Relaxed surfaces of HfGa6Cu6 (Immm)

Miller indices refer to the conventional cell with roughly a = 5.1 Å, b = 8.2 Å, c = 8.4 Å. A slab's termination, or an adsorbate's site, needn't be the most stable one. Unless it was free, the lattice is the bulk crystal's, which may come from another functional.

A (101) slab (12 Cu, 12 Ga and 2 Hf atoms), relaxed in RPBE with the first 11 atoms held:
26
Lattice="6.6149 0 0 -1.1987 6.5053 0 0 0 22.4736" pbc="T T F"
Cu 2.279 0.857 9.739
Cu 0.294 2.446 9.739
Cu 4.987 4.109 9.739
Cu 3.064 5.773 9.739
Ga 6.559 0.047 10.496
Ga 2.601 3.342 10.456
Cu 1.25 1.713 11.978
Hf 4.557 1.713 11.978
Ga -0.183 3.964 11.978
Cu 3.958 4.966 11.978
Ga 1.485 5.967 11.978
Ga 1.78 2.256 7.349
Ga 3.52 4.346 7.349
Cu 3.276 0.081 7.474
Cu 5.93 3.269 7.474
Hf 6.596 0.015 7.785
Ga 0.862 4.79 8.716
Ga 4.527 1.738 8.845
Ga 6.5 0.096 13.67
Ga 2.607 3.336 13.688
Cu 2.271 0.912 14.187
Cu 0.222 2.517 14.192
Cu 4.931 4.106 14.187
Cu 2.981 5.831 14.192
Ga 0.657 4.96 14.691
Ga 4.545 1.723 15.022

A (101) slab (12 Cu, 12 Ga and 2 Hf atoms), relaxed in RPBE with the first 13 atoms held:
26
Lattice="6.6149 0 0 -1.1987 6.5053 0 0 0 22.4736" pbc="T T F"
Ga 1.78 2.256 6.099
Ga 3.52 4.346 6.099
Cu 3.276 0.081 6.224
Cu 5.93 3.269 6.224
Hf 6.596 0.015 6.535
Ga 0.862 4.79 7.466
Ga 4.527 1.738 7.595
Cu 2.279 0.857 8.489
Cu 0.294 2.446 8.489
Cu 4.987 4.109 8.489
Cu 3.064 5.773 8.489
Ga 6.559 0.047 9.246
Ga 2.601 3.342 9.206
Hf 4.563 1.709 10.546
Ga -0.154 3.931 10.645
Ga 1.522 5.944 10.645
Cu 1.278 1.689 10.73
Cu 3.987 4.943 10.73
Ga 6.509 0.088 12.375
Ga 2.65 3.301 12.405
Cu 2.294 0.877 12.9
Cu 0.254 2.504 12.911
Cu 4.969 4.09 12.9
Cu 3 5.802 12.911
Ga 0.683 4.939 13.376
Ga 4.575 1.698 13.66

A (101) slab with N added as an adsorbate (12 Cu, 12 Ga, 2 Hf and 1 N atoms), relaxed in RPBE with the first 13 atoms held:
27
Lattice="6.6149 0 0 -1.1987 6.5053 0 0 0 22.4736" pbc="T T F"
Ga 4.545 1.723 6.202
Ga 0.657 4.96 6.533
Cu 2.271 0.912 7.036
Cu 0.222 2.517 7.031
Cu 4.931 4.106 7.036
Cu 2.981 5.831 7.031
Ga 2.607 3.336 7.536
Ga 6.5 0.096 7.553
Cu 1.25 1.713 9.246
Hf 4.557 1.713 9.246
Ga -0.183 3.964 9.246
Cu 3.958 4.966 9.246
Ga 1.485 5.967 9.246
Ga 6.601 0.013 10.587
Ga 2.588 3.346 10.749
Cu 2.307 0.891 11.413
Cu 4.944 4.08 11.365
Cu 0.255 2.371 11.52
Cu 3.094 5.836 11.528
Ga 0.783 4.858 12.087
Ga 4.522 1.766 12.414
Hf 0.135 0.072 13.507
Cu 5.938 3.488 13.626
Cu 3.184 0.001 13.768
Ga 3.597 4.433 13.885
Ga 1.826 2.565 13.962
N 1.582 0.763 14.625

A (101) slab with N added as an adsorbate (12 Cu, 12 Ga, 2 Hf and 1 N atoms), relaxed in RPBE with the first 13 atoms held:
27
Lattice="6.6149 0 0 -1.1987 6.5053 0 0 0 22.4736" pbc="T T F"
Ga 4.545 1.723 6.202
Ga 0.657 4.96 6.533
Cu 2.271 0.912 7.036
Cu 0.222 2.517 7.031
Cu 4.931 4.106 7.036
Cu 2.981 5.831 7.031
Ga 2.607 3.336 7.536
Ga 6.5 0.096 7.553
Cu 1.25 1.713 9.246
Hf 4.557 1.713 9.246
Ga -0.183 3.964 9.246
Cu 3.958 4.966 9.246
Ga 1.485 5.967 9.246
Ga 6.578 0.03 10.596
Ga 2.505 3.422 10.709
Cu 0.226 2.469 11.43
Cu 3.029 5.835 11.43
Cu 2.17 0.813 11.505
Cu 5.01 4.224 11.505
Ga 4.41 1.836 12.085
Ga 0.88 4.775 12.656
Hf 6.447 0.14 13.499
Cu 3.351 0.153 13.775
Ga 1.796 2.297 13.763
Cu 5.873 3.182 13.775
Ga 3.483 4.323 13.763
N 4.978 1.363 14.014

A (101) slab (12 Cu, 12 Ga and 2 Hf atoms), relaxed in RPBE with the first 13 atoms held:
26
Lattice="6.6149 0 0 -1.1987 6.5053 0 0 0 22.4736" pbc="T T F"
Ga 4.545 1.723 6.202
Ga 0.657 4.96 6.533
Cu 2.271 0.912 7.036
Cu 0.222 2.517 7.031
Cu 4.931 4.106 7.036
Cu 2.981 5.831 7.031
Ga 2.607 3.336 7.536
Ga 6.5 0.096 7.553
Cu 1.25 1.713 9.246
Hf 4.557 1.713 9.246
Ga -0.183 3.964 9.246
Cu 3.958 4.966 9.246
Ga 1.485 5.967 9.246
Ga -1.164 6.476 10.507
Ga 2.563 3.373 10.795
Cu 0.178 2.398 11.43
Cu 3.091 5.895 11.435
Cu 2.225 0.871 11.453
Cu 4.962 4.16 11.458
Ga 4.437 1.813 12.4
Ga 0.833 4.814 12.419
Hf 6.553 0.061 13.29
Cu 3.224 0.077 13.71
Cu 5.927 3.312 13.708
Ga 1.751 2.288 13.818
Ga 3.497 4.385 13.839
